Computed properties of Nb2GeAs3 (P-4m2)

Nb2GeAs3 was derived from Hf2GeAs3 (P-4m2; itself a constructed crystal) by replacing Hf by Nb.

How was it computed?
We optimised the atoms and lattice with plane-wave r2SCAN in our DFT code, keeping the symmetry. For comparison we relaxed it with the hybrid HSE06 (our DFT code) and PBEsol (our DFT code).

Computing times, on virtual CPUs of a shared AMD EPYC server
Method | k-points | One run
r2SCAN (our DFT code) | 10×10×5 | 52 s on 1 CPU
r2SCAN (GPAW) | 10×10×5 | not given
PBEsol (our DFT code) | 10×10×5 | 34 s on 1 CPU
r2SCAN+rVV10 (our DFT code) | 10×10×5 | 34 s on 1 CPU
HSE06 (our DFT code) | 8×8×4 | 58 s on 4 CPUs
PBEsol+DMFT (w2dynamics) | 12×12×6 | not given
One run is the wall time to compute the 6-atom cell from scratch, at fixed geometry with those k-points, plus any analysis of its bands, orbitals and charges, which differs between methods. DMFT's k-points and times are for primitive cells, which can have fewer atoms, and one run covers its bands and all the iterations of its loop.

HSE06 tends to make a metal's bands too wide and its moments too large, so a GGA is often nearer to measurement. The density of states is a broadened average over interpolated bands, and can be 20% or more from the value at the Fermi level itself.

Where are the atoms?
{"space_group": "P-4m2 (No. 115)", "abc_angstrom": [3.646, 3.646, 7.843], "angles": [90, 90, 90], "sites": [["Ge", "1a", 0, 0, 0], ["As", "1b", 0.5, 0.5, 0], ["As", "2g", 0.5, 0, 0.3882], ["Nb", "2g", 0, 0.5, 0.2607]]}

What is known of its stability?
At 0 K, PBEsol finds no imaginary vibration at the zone centre.

What does the calculation predict?
Formation energy (eV/atom): r2SCAN gives −0.468, HSE06 gives −0.519, PBEsol gives −0.476
Volume per atom (Å³): r2SCAN gives 17.37, HSE06 gives 17.05, PBEsol gives 16.96
Bulk modulus (GPa): HSE06 gives 152, PBEsol gives 148
Density of states at E_F (states/eV per atom): r2SCAN gives 0.24, HSE06 gives 0.20, PBEsol gives 0.28
Shear modulus (GPa): HSE06 gives 71, PBEsol gives 77
Debye temperature from elasticity (K): HSE06 gives 389, PBEsol gives 403

It has no band gap in r2SCAN, and the states at the Fermi level are mainly Nb d. It has none in HSE06 either. Dynamical mean-field theory (PBEsol+DMFT in w2dynamics; U = 3 eV and J = 0.48 eV on Nb d; a static U of 2 eV on As p) describes the paramagnet at 600 K. Such results depend on U and J, and some true Mott insulators stay metals. The paramagnet is a Fermi liquid. It has a mass enhancement of 1.1 and no large unscreened d moment.